Relaxed structures: amorphous Si0.7Tb0.3O1.13N0.48 on GaN

The learned potential PET-MAD made the insulator by melting and quenching. DFT then relaxed each cell, the stacks only partly.

A periodic stack with two interfaces, and hydrogen caps where the channel is cut (Ga120H18N144O58Si32Tb14), relaxed in r2SCAN:
386
Lattice="9.5674 5.5237 0 -9.5674 5.5237 0 0 0 46.514" pbc="T T T"
Ga 6.421 5.502 0.016
Ga 0.036 11.019 0.016
Ga 1.603 2.74 0.135
Ga -3.224 5.461 0.157
Ga 0.033 5.47 0.171
Ga -1.576 8.189 0.162
N -1.598 4.54 0.59
N 4.81 4.589 0.588
N -6.343 7.348 0.611
N 3.177 7.338 0.635
N 6.37 7.351 0.623
N -1.57 10.06 0.617
N 1.588 10.089 0.646
N -0.004 1.818 0.674
N -4.819 4.578 0.671
N 1.626 4.582 0.72
N -3.209 7.321 0.668
N 0.005 7.305 0.736
Ga -3.196 1.847 2.567
Ga -0.006 1.841 2.603
Ga -4.803 4.592 2.6
Ga -1.595 4.584 2.597
Ga 1.612 4.604 2.635
Ga 4.782 4.601 2.555
Ga -6.362 7.357 2.569
Ga -3.204 7.365 2.615
Ga 0.012 7.365 2.647
Ga 3.189 7.361 2.565
Ga -1.591 10.126 2.598
Ga 1.598 10.121 2.581
N 0 0 3.237
N -4.784 2.762 3.237
N -1.595 2.762 3.237
N 1.595 2.762 3.237
N 4.784 2.762 3.237
N -6.378 5.524 3.237
N -3.189 5.524 3.237
N 0 5.524 3.237
N 3.189 5.524 3.237
N 6.378 5.524 3.237
N -1.595 8.286 3.237
N 1.595 8.286 3.237
Ga 0 0 5.194
Ga -4.784 2.762 5.194
Ga -1.595 2.762 5.194
Ga 1.595 2.762 5.194
Ga 4.784 2.762 5.194
Ga -6.378 5.524 5.194
Ga -3.189 5.524 5.194
Ga 0 5.524 5.194
Ga 3.189 5.524 5.194
Ga 6.378 5.524 5.194
Ga -1.595 8.286 5.194
Ga 1.595 8.286 5.194
N -3.189 1.841 5.835
N 0 1.841 5.835
N 3.189 1.841 5.835
N -7.973 4.603 5.835
N -4.784 4.603 5.835
N -1.595 4.603 5.835
N 1.595 4.603 5.835
N 4.784 4.603 5.835
N 7.973 4.603 5.835
N -3.189 7.365 5.835
N 0 7.365 5.835
N 3.189 7.365 5.835
Ga -3.189 1.841 7.792
Ga 0 1.841 7.792
Ga 3.189 1.841 7.792
Ga -7.973 4.603 7.792
Ga -4.784 4.603 7.792
Ga -1.595 4.603 7.792
Ga 1.595 4.603 7.792
Ga 4.784 4.603 7.792
Ga 7.973 4.603 7.792
Ga -3.189 7.365 7.792
Ga 0 7.365 7.792
Ga 3.189 7.365 7.792
N 0 0 8.432
N -4.784 2.762 8.432
N -1.595 2.762 8.432
N 1.595 2.762 8.432
N 4.784 2.762 8.432
N -6.378 5.524 8.432
N -3.189 5.524 8.432
N 0 5.524 8.432
N 3.189 5.524 8.432
N 6.378 5.524 8.432
N -1.595 8.286 8.432
N 1.595 8.286 8.432
Ga 0 0 10.389
Ga -4.784 2.762 10.389
Ga -1.595 2.762 10.389
Ga 1.595 2.762 10.389
Ga 4.784 2.762 10.389
Ga -6.378 5.524 10.389
Ga -3.189 5.524 10.389
Ga 0 5.524 10.389
Ga 3.189 5.524 10.389
Ga 6.378 5.524 10.389
Ga -1.595 8.286 10.389
Ga 1.595 8.286 10.389
N -3.189 1.841 11.029
N 0 1.841 11.029
N 3.189 1.841 11.029
N -7.973 4.603 11.029
N -4.784 4.603 11.029
N -1.595 4.603 11.029
N 1.595 4.603 11.029
N 4.784 4.603 11.029
N 7.973 4.603 11.029
N -3.189 7.365 11.029
N 0 7.365 11.029
N 3.189 7.365 11.029
H -3.189 1.841 12.049
H 0 1.841 12.049
H 3.189 1.841 12.049
H -7.973 4.603 12.049
H -1.595 4.603 12.049
H 4.784 4.603 12.049
H -3.189 7.365 12.049
H 0 7.365 12.049
H 3.189 7.365 12.049
H -3.189 1.841 16.009
H 0 1.841 16.009
H 3.189 1.841 16.009
H -7.973 4.603 16.009
H -1.595 4.603 16.009
H 4.784 4.603 16.009
H -3.189 7.365 16.009
H 0 7.365 16.009
H 3.189 7.365 16.009
N -3.189 1.841 17.029
N 0 1.841 17.029
N 3.189 1.841 17.029
N -7.973 4.603 17.029
N -4.784 4.603 17.029
N -1.595 4.603 17.029
N 1.595 4.603 17.029
N 4.784 4.603 17.029
N 7.973 4.603 17.029
N -3.189 7.365 17.029
N 0 7.365 17.029
N 3.189 7.365 17.029
Ga 0 0 17.669
Ga -4.784 2.762 17.669
Ga -1.595 2.762 17.669
Ga 1.595 2.762 17.669
Ga 4.784 2.762 17.669
Ga -6.378 5.524 17.669
Ga -3.189 5.524 17.669
Ga 0 5.524 17.669
Ga 3.189 5.524 17.669
Ga 6.378 5.524 17.669
Ga -1.595 8.286 17.669
Ga 1.595 8.286 17.669
N 0 0 19.626
N -4.784 2.762 19.626
N -1.595 2.762 19.626
N 1.595 2.762 19.626
N 4.784 2.762 19.626
N -6.378 5.524 19.626
N -3.189 5.524 19.626
N 0 5.524 19.626
N 3.189 5.524 19.626
N 6.378 5.524 19.626
N -1.595 8.286 19.626
N 1.595 8.286 19.626
Ga -3.189 1.841 20.266
Ga 0 1.841 20.266
Ga 3.189 1.841 20.266
Ga -7.973 4.603 20.266
Ga -4.784 4.603 20.266
Ga -1.595 4.603 20.266
Ga 1.595 4.603 20.266
Ga 4.784 4.603 20.266
Ga 7.973 4.603 20.266
Ga -3.189 7.365 20.266
Ga 0 7.365 20.266
Ga 3.189 7.365 20.266
N -3.189 1.841 22.223
N 0 1.841 22.223
N 3.189 1.841 22.223
N -7.973 4.603 22.223
N -4.784 4.603 22.223
N -1.595 4.603 22.223
N 1.595 4.603 22.223
N 4.784 4.603 22.223
N 7.973 4.603 22.223
N -3.189 7.365 22.223
N 0 7.365 22.223
N 3.189 7.365 22.223
Ga 0 0 22.863
Ga -4.784 2.762 22.863
Ga -1.595 2.762 22.863
Ga 1.595 2.762 22.863
Ga 4.784 2.762 22.863
Ga -6.378 5.524 22.863
Ga -3.189 5.524 22.863
Ga 0 5.524 22.863
Ga 3.189 5.524 22.863
Ga 6.378 5.524 22.863
Ga -1.595 8.286 22.863
Ga 1.595 8.286 22.863
N 0 0 24.82
N -4.784 2.762 24.82
N -1.595 2.762 24.82
N 1.595 2.762 24.82
N 4.784 2.762 24.82
N -6.378 5.524 24.82
N -3.189 5.524 24.82
N 0 5.524 24.82
N 3.189 5.524 24.82
N 6.378 5.524 24.82
N -1.595 8.286 24.82
N 1.595 8.286 24.82
Ga -1.611 4.61 25.448
Ga 4.802 4.605 25.434
Ga 3.193 7.373 25.413
Ga -3.185 1.857 25.457
Ga -0.003 1.856 25.463
Ga -7.969 4.602 25.477
Ga -4.794 4.607 25.463
Ga 1.581 4.597 25.453
Ga 7.985 4.611 25.453
Ga -6.385 7.355 25.495
Ga -3.182 7.368 25.522
Ga -0.007 7.382 25.468
N 3.193 7.353 27.328
N -3.168 1.931 27.39
N -0.016 1.947 27.395
N -4.846 4.616 27.371
N 1.543 4.638 27.436
N 4.829 4.649 27.371
N -1.649 4.691 27.388
N 8.025 4.685 27.361
N 1.586 10.091 27.424
N 3.161 1.837 27.466
N -3.177 7.41 27.53
N -0.028 7.424 27.451
Ga 3.202 5.528 27.857
Ga -0.076 5.595 27.938
Ga 0.039 0.106 28.048
Ga 4.766 2.805 28.049
Ga 6.435 5.612 27.996
Ga 1.63 8.247 28.007
Ga 4.775 8.287 28.031
Ga 1.579 2.765 28.137
Ga -1.594 2.855 28.053
Ga -6.426 5.503 28.137
Ga -3.299 5.521 28.107
Ga -1.581 8.446 28.169
O 0.852 0.612 29.628
O 6.965 5.89 29.697
O 4.456 3.144 29.806
O -1.14 3.41 29.819
O 3.233 5.544 29.799
N -3.459 4.94 29.926
O -6.237 5.029 29.95
O 1.837 7.896 29.877
N 4.529 8.116 29.896
O 1.803 3.288 29.97
N -1.283 8.942 30.016
O -0.973 6.119 30.138
Si 3.238 3.935 30.453
Si -4.907 4.201 30.528
Si 3.234 7.162 30.467
Si -1.907 4.71 30.567
Si 7.478 4.897 30.866
Si -1.187 7.553 31.023
Tb 1.18 9.917 30.977
Tb 0.2 2.11 31.31
O 8.792 5.608 31.552
O -2.538 7.374 31.876
N 6.235 4.541 31.954
O 3.259 6.867 32.004
O 3.318 3.983 32.059
O -5.19 4.163 32.136
O -1.765 4.481 32.099
O 0.031 7.979 32.089
N 2.322 1.515 32.705
Si -3.117 8.623 32.827
Si 3.455 2.747 33.215
Tb 4.833 5.985 33.217
O -3.556 2.304 33.26
O 0.116 3.094 33.27
N 1.065 10.047 33.343
Si -0.125 8.856 33.525
Si -4.722 3.419 33.551
N -4.49 8.075 33.67
O -1.733 8.987 33.729
Si -7.424 5.755 33.78
Tb -1.819 4.133 34.201
O -3.955 4.543 34.433
O 3.683 8.188 34.365
Si 1.034 3.178 34.576
N 2.695 3.561 34.594
O 0.256 7.969 34.866
O -1.932 6.277 34.97
N -6.497 5.587 35.106
O 0.288 4.485 35.296
O 0.665 1.83 35.446
Tb -4.383 6.413 35.435
O 4.521 5.608 35.462
Si -0.966 7.263 35.778
Tb 2.326 9.118 35.847
Si 3.476 4.449 35.877
O 8.254 5.531 36.014
N -1.842 2.639 36.224
Si -0.649 1.446 36.329
O -1.916 8.387 36.483
O 4.304 3.424 36.84
Si 0.672 5.08 36.784
O 2.29 5.131 36.805
O -0.014 6.526 36.892
Si -1.396 9.806 37.14
Tb 5.401 7.241 37.224
N 3.864 8.76 37.414
O -2.546 5.045 37.503
Si -1.751 3.657 37.605
O -5.007 6.531 37.608
N 0.211 9.608 37.582
O 0.218 1.309 37.929
N -0.006 4.006 37.91
Si 3.986 2.429 38.096
O 7.07 4.799 38.219
O 2.419 2.619 38.425
Si -8.893 5.234 38.644
O -2.447 2.663 38.705
Si 0.844 2.766 38.779
Si -6.163 3.891 38.904
O -7.306 5.144 38.925
Tb -3.499 5.986 39.209
O 4.755 6.357 39.264
O -4.605 8.245 39.377
O 2.623 8.173 39.715
N -4.875 4.38 39.898
Tb 5.872 4.54 39.983
O 9.348 5.526 40.023
O -1.575 6.586 40.276
Si 3.545 6.935 40.278
N 0.404 2.928 40.355
O 2.565 5.717 40.582
Tb -1.578 2.163 40.667
Tb 0.542 5.192 40.913
O -1.381 9.137 41.24
Si -4.442 3.637 41.341
O -2.846 3.623 41.562
Si -1.528 7.503 41.611
Si -0.435 10.471 41.56
N 4.307 7.626 41.676
O 5.27 4.389 42.201
O 1.06 10.339 42.18
O 3.668 2.228 42.424
N 8.212 6.12 42.379
O -5.088 4.63 42.524
N -0.16 6.969 42.462
N -3.049 7.406 42.475
O 1.267 4.207 42.66
Si -4.521 8.43 42.845
Tb 2.398 8.813 43.002
Tb 1.911 1.357 43.194
Tb 4.854 6.276 43.481
Si -1.428 0.866 44.057
Si 1.702 4.516 44.139
Si 0.035 7.017 44.108
Si -3.04 7.051 44.13
Si -4.933 4.6 44.152
N -6.398 5.398 44.546
O -1.515 2.406 44.592
N -4.921 2.951 44.565
N 3.099 5.363 44.55
N -4.203 8.196 44.572
O -0.053 0.23 44.701
O -3.501 5.5 44.655
O 6.741 5.681 44.669
N 1.148 8.103 44.671
O 1.626 2.987 44.811
O 0.338 5.455 44.77
O -1.532 7.286 44.84
Ga -1.591 2.689 46.418
Ga -6.425 5.498 46.436
Ga 3.191 5.517 46.439
Ga -4.772 8.286 46.381
Ga 4.746 8.265 46.437
Ga 1.58 8.245 46.468

A periodic stack with two interfaces, and hydrogen caps where the channel is cut (Ga120H18N144O58Si32Tb14), relaxed in r2SCAN:
386
Lattice="9.5674 5.5237 0 -9.5674 5.5237 0 0 0 46.9716" pbc="T T T"
Ga -6.361 5.538 -0.002
Ga 1.617 8.316 0.049
Ga -1.594 2.747 0.077
Ga 1.601 2.723 0.054
Ga -3.162 5.498 0.067
Ga 0.116 5.53 0.105
Ga 6.401 5.489 0.135
N -4.753 4.587 0.647
N -1.532 4.6 0.613
N -7.99 4.66 0.631
N -3.16 7.348 0.557
N -6.329 7.362 0.62
N 0.039 7.379 0.648
N 3.213 7.367 0.628
N -1.571 10.027 0.622
N -0.028 1.841 0.687
N -3.183 1.852 0.681
N 1.674 4.546 0.708
N 4.78 4.594 0.686
Ga -3.195 1.846 2.62
Ga -0.005 1.837 2.619
Ga -7.98 4.616 2.585
Ga -4.783 4.599 2.594
Ga -1.583 4.601 2.608
Ga 1.615 4.594 2.624
Ga 4.775 4.6 2.608
Ga -6.366 7.366 2.582
Ga -3.179 7.376 2.553
Ga -0.003 7.381 2.586
Ga 3.194 7.362 2.586
Ga -1.584 10.1 2.568
N 0 0 3.237
N -4.784 2.762 3.237
N -1.595 2.762 3.237
N 1.595 2.762 3.237
N 4.784 2.762 3.237
N -6.378 5.524 3.237
N -3.189 5.524 3.237
N 0 5.524 3.237
N 3.189 5.524 3.237
N 6.378 5.524 3.237
N -1.595 8.286 3.237
N 1.595 8.286 3.237
Ga 0 0 5.194
Ga -4.784 2.762 5.194
Ga -1.595 2.762 5.194
Ga 1.595 2.762 5.194
Ga 4.784 2.762 5.194
Ga -6.378 5.524 5.194
Ga -3.189 5.524 5.194
Ga 0 5.524 5.194
Ga 3.189 5.524 5.194
Ga 6.378 5.524 5.194
Ga -1.595 8.286 5.194
Ga 1.595 8.286 5.194
N -3.189 1.841 5.835
N 0 1.841 5.835
N 3.189 1.841 5.835
N -7.973 4.603 5.835
N -4.784 4.603 5.835
N -1.595 4.603 5.835
N 1.595 4.603 5.835
N 4.784 4.603 5.835
N 7.973 4.603 5.835
N -3.189 7.365 5.835
N 0 7.365 5.835
N 3.189 7.365 5.835
Ga -3.189 1.841 7.792
Ga 0 1.841 7.792
Ga 3.189 1.841 7.792
Ga -7.973 4.603 7.792
Ga -4.784 4.603 7.792
Ga -1.595 4.603 7.792
Ga 1.595 4.603 7.792
Ga 4.784 4.603 7.792
Ga 7.973 4.603 7.792
Ga -3.189 7.365 7.792
Ga 0 7.365 7.792
Ga 3.189 7.365 7.792
N 0 0 8.432
N -4.784 2.762 8.432
N -1.595 2.762 8.432
N 1.595 2.762 8.432
N 4.784 2.762 8.432
N -6.378 5.524 8.432
N -3.189 5.524 8.432
N 0 5.524 8.432
N 3.189 5.524 8.432
N 6.378 5.524 8.432
N -1.595 8.286 8.432
N 1.595 8.286 8.432
Ga 0 0 10.389
Ga -4.784 2.762 10.389
Ga -1.595 2.762 10.389
Ga 1.595 2.762 10.389
Ga 4.784 2.762 10.389
Ga -6.378 5.524 10.389
Ga -3.189 5.524 10.389
Ga 0 5.524 10.389
Ga 3.189 5.524 10.389
Ga 6.378 5.524 10.389
Ga -1.595 8.286 10.389
Ga 1.595 8.286 10.389
N -3.189 1.841 11.029
N 0 1.841 11.029
N 3.189 1.841 11.029
N -7.973 4.603 11.029
N -4.784 4.603 11.029
N -1.595 4.603 11.029
N 1.595 4.603 11.029
N 4.784 4.603 11.029
N 7.973 4.603 11.029
N -3.189 7.365 11.029
N 0 7.365 11.029
N 3.189 7.365 11.029
H -3.189 1.841 12.049
H 0 1.841 12.049
H 3.189 1.841 12.049
H -7.973 4.603 12.049
H -1.595 4.603 12.049
H 4.784 4.603 12.049
H -3.189 7.365 12.049
H 0 7.365 12.049
H 3.189 7.365 12.049
H -3.189 1.841 16.009
H 0 1.841 16.009
H 3.189 1.841 16.009
H -7.973 4.603 16.009
H -1.595 4.603 16.009
H 4.784 4.603 16.009
H -3.189 7.365 16.009
H 0 7.365 16.009
H 3.189 7.365 16.009
N -3.189 1.841 17.029
N 0 1.841 17.029
N 3.189 1.841 17.029
N -7.973 4.603 17.029
N -4.784 4.603 17.029
N -1.595 4.603 17.029
N 1.595 4.603 17.029
N 4.784 4.603 17.029
N 7.973 4.603 17.029
N -3.189 7.365 17.029
N 0 7.365 17.029
N 3.189 7.365 17.029
Ga 0 0 17.669
Ga -4.784 2.762 17.669
Ga -1.595 2.762 17.669
Ga 1.595 2.762 17.669
Ga 4.784 2.762 17.669
Ga -6.378 5.524 17.669
Ga -3.189 5.524 17.669
Ga 0 5.524 17.669
Ga 3.189 5.524 17.669
Ga 6.378 5.524 17.669
Ga -1.595 8.286 17.669
Ga 1.595 8.286 17.669
N 0 0 19.626
N -4.784 2.762 19.626
N -1.595 2.762 19.626
N 1.595 2.762 19.626
N 4.784 2.762 19.626
N -6.378 5.524 19.626
N -3.189 5.524 19.626
N 0 5.524 19.626
N 3.189 5.524 19.626
N 6.378 5.524 19.626
N -1.595 8.286 19.626
N 1.595 8.286 19.626
Ga -3.189 1.841 20.266
Ga 0 1.841 20.266
Ga 3.189 1.841 20.266
Ga -7.973 4.603 20.266
Ga -4.784 4.603 20.266
Ga -1.595 4.603 20.266
Ga 1.595 4.603 20.266
Ga 4.784 4.603 20.266
Ga 7.973 4.603 20.266
Ga -3.189 7.365 20.266
Ga 0 7.365 20.266
Ga 3.189 7.365 20.266
N -3.189 1.841 22.223
N 0 1.841 22.223
N 3.189 1.841 22.223
N -7.973 4.603 22.223
N -4.784 4.603 22.223
N -1.595 4.603 22.223
N 1.595 4.603 22.223
N 4.784 4.603 22.223
N 7.973 4.603 22.223
N -3.189 7.365 22.223
N 0 7.365 22.223
N 3.189 7.365 22.223
Ga 0 0 22.863
Ga -4.784 2.762 22.863
Ga -1.595 2.762 22.863
Ga 1.595 2.762 22.863
Ga 4.784 2.762 22.863
Ga -6.378 5.524 22.863
Ga -3.189 5.524 22.863
Ga 0 5.524 22.863
Ga 3.189 5.524 22.863
Ga 6.378 5.524 22.863
Ga -1.595 8.286 22.863
Ga 1.595 8.286 22.863
N 0 0 24.82
N -4.784 2.762 24.82
N -1.595 2.762 24.82
N 1.595 2.762 24.82
N 4.784 2.762 24.82
N -6.378 5.524 24.82
N -3.189 5.524 24.82
N 0 5.524 24.82
N 3.189 5.524 24.82
N 6.378 5.524 24.82
N -1.595 8.286 24.82
N 1.595 8.286 24.82
Ga -3.192 1.843 25.392
Ga -7.976 4.61 25.447
Ga -1.599 4.614 25.399
Ga 0.006 1.842 25.477
Ga 3.188 1.858 25.496
Ga -4.778 4.6 25.475
Ga 1.594 4.6 25.469
Ga 4.761 4.609 25.496
Ga -3.199 7.38 25.512
Ga 0 7.369 25.516
Ga 3.179 7.359 25.462
Ga -1.578 10.111 25.475
N -1.649 4.649 27.286
N 6.366 7.358 27.277
N 1.56 4.583 27.391
N -7.982 4.684 27.363
N 3.15 7.383 27.382
N -1.561 10.082 27.444
N -0.017 1.86 27.455
N 3.174 1.896 27.471
N -4.775 4.593 27.472
N 4.722 4.666 27.464
N -3.254 7.409 27.499
N 0.002 7.375 27.5
Ga -1.647 2.82 27.92
Ga 6.387 5.526 27.879
Ga -3.178 5.541 28.027
Ga -0.069 5.475 28.002
Ga -6.368 5.56 28.013
Ga 4.769 8.225 27.974
Ga -0.003 0.026 28.073
Ga 1.564 2.784 28.116
Ga 1.637 8.38 28.073
Ga 4.721 2.856 28.2
Ga 3.075 5.587 28.177
Ga -1.621 8.255 28.214
N -2.122 3.021 29.69
O 6.819 5.809 29.67
O 4.891 7.599 29.739
O -6.498 5.607 29.848
N -0.275 5.11 29.862
O -2.812 5.641 29.932
N 1.736 8.764 29.905
O 4.528 3.258 29.983
O -9.304 5.577 30.043
N 2.466 5.703 29.982
O 1.412 3.022 30.07
N -1.639 8.138 30.151
Si -3.126 1.808 30.251
Si 1.256 4.629 30.441
Si -7.811 4.807 30.46
Si -1.74 4.38 30.693
Tb 0.464 7.327 30.845
Si -2.548 6.951 30.983
Tb 7.901 4.749 31.344
Tb 4.024 6.434 31.544
Si 4.517 2.921 31.591
O -3.173 4.159 31.885
N 6.407 6.982 31.906
N -3.852 7.283 31.914
Tb 1.02 1.805 32.015
O -0.966 3.302 31.969
O -7.642 5.284 32.01
O -1.408 5.931 31.967
O 1.022 5.061 32.073
O 3.14 2.256 32.176
Tb -5.288 5.349 32.295
O 4.76 4.38 32.386
O -0.041 8.886 32.353
Si -2.473 2.843 32.623
O 3.84 8.557 32.642
O -0.852 0.544 32.899
Si -0.189 5.528 33.121
O 2.933 6.318 33.477
Si 0.385 8.557 33.901
Si 3.258 7.859 33.989
N -0.051 6.899 34.079
N -2.304 2.867 34.329
O -0.051 4.332 34.265
O -5.244 5.686 34.376
Si 8.546 5.909 34.503
Tb 4.253 4.795 34.639
N 1.932 8.713 34.662
O -0.427 9.845 34.71
O 4.665 7.314 34.844
N 0.024 1.577 35.182
O 4.208 2.747 35.208
Si -0.765 3.109 35.187
Si -3.362 2.021 35.381
N 7 5.882 35.453
Si -5.074 6.738 35.565
Tb -8.193 5.075 36.034
Tb 0.319 5.943 36.109
O 2.665 5.432 36.153
O -3.594 6.582 36.329
O -0.852 4.021 36.579
O -6.226 6.172 36.672
N -3.431 2.836 36.822
O -3.018 9.133 36.911
Si 7.384 5.011 37.007
O -1.199 7.152 37.318
O -0.632 10.187 37.323
Si -2.799 7.586 37.402
Si 2.848 5.972 37.671
O 1.46 6.783 37.931
O 4.121 6.916 37.959
N -7.579 4.384 38.078
Tb -2.605 4.54 38.121
Si 5.648 7.393 38.087
Si -6.341 5.438 38.181
N 6.781 5.991 38.301
O 3.009 4.678 38.632
O -4.776 4.972 38.612
Tb 0.39 8.556 38.713
N -3.31 7.213 38.946
O -6.233 6.711 39.247
N -3.259 2.668 39.476
Si -4.635 6.441 39.508
Si -2.184 1.405 39.582
Si 2.768 4.59 40.225
N -0.907 1.445 40.587
N 1.089 4.806 40.61
O -2.046 5.037 40.616
O 0.701 7.727 40.827
O 3.71 3.505 40.875
O 3.122 6.206 40.867
O -4.499 6.007 41.111
Si 1.44 6.355 41.222
Tb -0.585 3.649 41.574
Si -3.168 5.25 41.765
Si -0.609 0.624 42.027
O -0.129 10.173 42.016
Tb -4.831 8.104 42.471
N -3.161 3.855 42.715
O 0.393 1.698 42.785
O -2.912 6.583 42.841
N 1.606 6.519 42.949
Tb 3.87 6.871 42.943
O 4.907 4.808 43.045
O 7.599 6.324 42.972
O 2.96 9.027 43.023
O 2.976 1.845 43.218
O 1.232 3.904 43.307
Tb 0.619 8.608 43.258
O -0.78 5.382 43.432
Si 1.579 2.342 43.732
Si 0.832 5.364 43.88
Si -1.932 6.362 44.155
Si -3.267 3.643 44.343
Si -6.271 3.864 44.565
Si 7.645 6.356 44.58
Si 4.994 4.732 44.659
N -1.319 7.714 44.881
O -2.068 2.556 45.021
N -4.763 3.041 44.976
O 4.925 3.159 45.095
O -2.829 5.177 45.097
O -6.23 5.353 45.15
O 3.641 5.572 45.113
N 6.326 5.578 45.234
O 9.026 5.781 45.178
O 1.946 8.624 45.214
O 1.349 2.299 45.297
O 0.876 5.6 45.431
Ga -1.538 8.199 46.716
Ga 4.812 2.778 46.94
Ga 3.194 5.529 46.948
Ga 4.806 8.26 46.923
Ga 9.522 5.544 46.959
